Relaxed structures: R-3m Bi3Se4(0001) on P42/mnm SnO2(101)

7 cells of Bi3Se4(0001) on 4 of SnO2(101), with [5-4-10] along [1-2-1]; the film is strained by +0.1% and −4.1% in the plane and +3.4% along its normal. The learned potential PET-MAD placed the film on the substrate, for up to three pairs of terminations. DFT then relaxed up to 6 Å on each side of the interface, with the rest of the substrate held and the rest of the film rigid, and the same atoms of each slab alone.

The interface (21 Bi, 112 O, 28 Se and 56 Sn atoms), relaxed in r2SCAN+rVV10:
217
Lattice="9.5039 5.7317 0 -9.5039 5.7317 0 0 0 43.2" pbc="T T F"
O 0.876 0.989 6.521
O -3.257 3.851 6.519
O 1.494 3.852 6.519
O 6.246 3.852 6.519
O -3.876 6.72 6.521
O 0.876 6.72 6.521
O 5.628 6.72 6.521
O 1.494 9.583 6.519
Sn -2.557 2.227 7.393
Sn 2.195 2.227 7.393
Sn -4.57 5.092 7.393
Sn 0.182 5.092 7.393
Sn 4.934 5.092 7.393
Sn -2.557 7.959 7.393
Sn 2.195 7.959 7.393
Sn 0.182 10.824 7.393
O -0.911 3.379 8.094
O 3.84 3.379 8.094
O -6.218 6.245 8.091
O -1.466 6.245 8.091
O 3.286 6.245 8.091
O 8.038 6.245 8.091
O -0.912 9.11 8.094
O 3.84 9.11 8.094
O -3.297 2.027 9.274
O 1.455 2.027 9.274
O -3.832 4.892 9.275
O 0.92 4.892 9.275
O 5.672 4.892 9.275
O -3.297 7.759 9.274
O 1.455 7.759 9.274
O 0.92 10.623 9.275
Sn -4.784 3.222 10.001
Sn -0.032 3.222 10.001
Sn 4.72 3.222 10.001
Sn -7.097 6.088 10
Sn -2.345 6.088 10
Sn 2.407 6.088 10
Sn 7.159 6.088 10
Sn -0.032 8.953 10.001
O -0.927 1.568 10.821
O -6.204 4.433 10.819
O -1.452 4.433 10.819
O 3.3 4.433 10.819
O -5.679 7.3 10.821
O -0.927 7.3 10.821
O 3.825 7.299 10.821
O -1.452 10.165 10.819
O -3.828 3.098 11.848
O 0.924 3.098 11.848
O -8.052 5.964 11.848
O -3.299 5.964 11.848
O 1.452 5.964 11.848
O 6.204 5.964 11.848
O -3.828 8.829 11.848
O 0.924 8.829 11.848
Sn 0 1.436 12.66
Sn -7.128 4.302 12.66
Sn -2.376 4.302 12.66
Sn 2.376 4.302 12.66
Sn 7.128 4.302 12.66
Sn -4.752 7.168 12.66
Sn 0 7.168 12.66
Sn 4.752 7.168 12.66
O -1.452 2.64 13.473
O 3.3 2.64 13.473
O -5.675 5.506 13.473
O -0.924 5.506 13.473
O 3.828 5.506 13.473
O 8.58 5.506 13.473
O -1.452 8.372 13.473
O 3.299 8.372 13.473
O 0.924 1.306 14.505
O -3.3 4.172 14.505
O 1.452 4.172 14.505
O 6.204 4.172 14.505
O -3.828 7.037 14.505
O 0.924 7.037 14.505
O 5.675 7.037 14.505
O 1.452 9.903 14.505
Sn -2.376 2.51 15.317
Sn 2.376 2.51 15.317
Sn -4.752 5.376 15.317
Sn 0 5.376 15.317
Sn 4.752 5.376 15.317
Sn -2.376 8.242 15.317
Sn 2.376 8.242 15.317
Sn 0 11.107 15.317
O -5.676 3.714 16.13
O -0.924 3.714 16.13
O 3.828 3.714 16.13
O -6.204 6.58 16.13
O -1.452 6.58 16.13
O 3.3 6.58 16.13
O 8.052 6.58 16.13
O -0.923 9.446 16.13
O -3.299 2.38 17.162
O 1.452 2.38 17.162
O -8.58 5.246 17.162
O -3.828 5.246 17.162
O 0.923 5.246 17.162
O 5.676 5.246 17.162
O -3.3 8.111 17.162
O 1.452 8.111 17.162
Sn -4.752 3.584 17.974
Sn 0 3.584 17.974
Sn 4.752 3.584 17.974
Sn -7.128 6.45 17.974
Sn -2.376 6.45 17.974
Sn 2.376 6.45 17.974
Sn 7.128 6.45 17.974
Sn 0 9.316 17.974
O -0.924 1.922 18.787
O -6.204 4.788 18.787
O -1.452 4.788 18.787
O 3.3 4.788 18.787
O -5.676 7.654 18.787
O -0.923 7.654 18.787
O 3.828 7.654 18.787
O -1.452 10.52 18.787
O 0.949 3.438 19.797
O -3.837 3.48 19.837
O 5.671 3.451 19.809
O -8.06 6.315 19.813
O -3.272 6.324 19.829
O 1.454 6.318 19.83
O 6.186 6.328 19.818
O 0.89 9.184 19.835
Sn 0.023 1.803 20.618
Sn 2.39 4.647 20.614
Sn -7.171 4.65 20.61
Sn 7.088 4.656 20.607
Sn -4.714 7.514 20.617
Sn -0.012 7.504 20.647
Sn 4.753 7.552 20.637
Sn -2.36 4.672 20.652
O 8.55 5.863 21.347
O -1.459 2.979 21.377
O 3.372 2.996 21.424
O -5.693 5.857 21.352
O 3.845 5.867 21.413
O -1.508 8.717 21.401
O 3.257 8.736 21.411
O -0.904 5.856 21.497
O 1.46 4.385 22.405
O 0.898 1.612 22.523
O -3.296 4.514 22.529
O 6.155 4.514 22.518
O -3.807 7.326 22.5
O 5.646 7.438 22.536
O 0.867 7.46 22.512
O 1.441 10.323 22.538
Sn 2.483 2.742 23.234
Sn -4.907 5.618 23.186
Sn 9.288 5.664 23.205
Sn -2.237 2.823 23.254
Sn 0.072 5.627 23.348
Sn 4.704 5.74 23.266
Sn -2.332 8.559 23.268
Sn 2.387 8.63 23.273
O 3.162 6.916 24.001
O -1.506 1.177 24.076
O -5.642 4.006 24.082
O -0.881 4.022 24.074
O -6.079 6.956 24.11
O -0.95 9.771 24.053
O 3.589 4.268 24.186
O -1.52 6.865 24.179
Bi 2.229 5.617 25.55
Se -3.596 8.526 25.832
Se 1.017 8.255 25.937
Se 1.406 2.755 25.99
Se 5.235 6.65 25.996
Se -2.621 4.092 26.171
Bi -1.453 6.896 26.301
Se -6.433 5.181 26.561
Se 8.736 5.762 26.554
Bi 6.363 4.909 27.615
Bi -0.748 2.581 27.724
Bi -4.698 3.362 27.741
Bi -6.133 7.615 27.685
Bi 0.941 9.971 28.079
Se 1.35 1.046 29.693
Se -4.216 5.638 29.801
Se 6.663 7.333 29.798
Se 3.966 4.139 29.903
Se -0.139 4.906 29.853
Se 2.613 8.133 29.932
Se -1.466 8.953 29.873
Bi 1.666 3.25 31.469
Bi -2.407 4.069 31.469
Bi -6.48 4.888 31.469
Bi 8.455 5.707 31.469
Bi 4.382 6.525 31.469
Bi 0.309 7.344 31.469
Bi -3.764 8.163 31.469
Se -0.624 2.395 33.157
Se -4.697 3.214 33.157
Se 6.164 4.851 33.157
Se 2.091 5.67 33.157
Se -1.982 6.489 33.157
Se -6.055 7.308 33.157
Se 0.733 9.764 33.157
Bi 1.163 0.709 35.194
Bi 3.878 3.984 35.194
Bi -0.195 4.803 35.194
Bi -4.268 5.622 35.194
Bi 6.594 7.259 35.194
Bi 2.521 8.078 35.194
Bi -1.553 8.897 35.194
Se 1.599 3.148 36.647
Se -2.474 3.967 36.647
Se -6.547 4.786 36.647
Se 8.388 5.605 36.647
Se 4.314 6.424 36.647
Se 0.241 7.242 36.647
Se -3.832 8.061 36.647

The strained slab of R-3m Bi3Se4(0001) alone (21 Bi and 28 Se atoms), relaxed in r2SCAN+rVV10:
49
Lattice="9.5039 5.7317 0 -9.5039 5.7317 0 0 0 25.6" pbc="T T F"
Se 0.506 8.15 6.706
Bi 1.963 5.8 7.598
Se 1.775 2.789 7.902
Se -5.75 5.073 7.914
Se -2.092 3.823 8.038
Se 4.567 6.709 8.139
Se -3.623 8.399 8.101
Se 8.446 5.649 8.152
Bi -0.473 6.841 9.013
Bi 0.926 9.578 8.963
Bi -0.399 2.335 9.501
Bi -4.317 3.399 9.503
Bi -5.723 7.327 9.453
Bi 6.184 4.879 9.591
Se -2.698 1.634 11.724
Se 4.047 4.06 11.714
Se -0.01 4.867 11.692
Se -4.048 5.717 11.693
Se -8.123 6.465 11.688
Se 2.735 8.186 11.734
Se -1.398 9.042 11.749
Bi 1.794 3.239 13.298
Bi -2.279 4.058 13.298
Bi -6.352 4.876 13.298
Bi 8.583 5.695 13.298
Bi 4.51 6.514 13.298
Bi 0.436 7.333 13.298
Bi -3.637 8.152 13.298
Se -0.497 2.384 14.986
Se -4.57 3.202 14.986
Se 6.292 4.84 14.986
Se 2.219 5.659 14.986
Se -1.854 6.478 14.986
Se -5.927 7.296 14.986
Se 0.861 9.753 14.986
Bi 4.006 3.972 17.024
Bi -0.067 4.791 17.024
Bi -4.14 5.61 17.024
Bi -8.213 6.429 17.024
Bi 6.721 7.248 17.024
Bi 2.648 8.066 17.024
Bi -1.425 8.885 17.024
Se 1.727 3.137 18.477
Se -2.346 3.956 18.477
Se -6.419 4.775 18.477
Se 8.515 5.593 18.477
Se 4.442 6.412 18.477
Se 0.369 7.231 18.477
Se -3.704 8.05 18.477
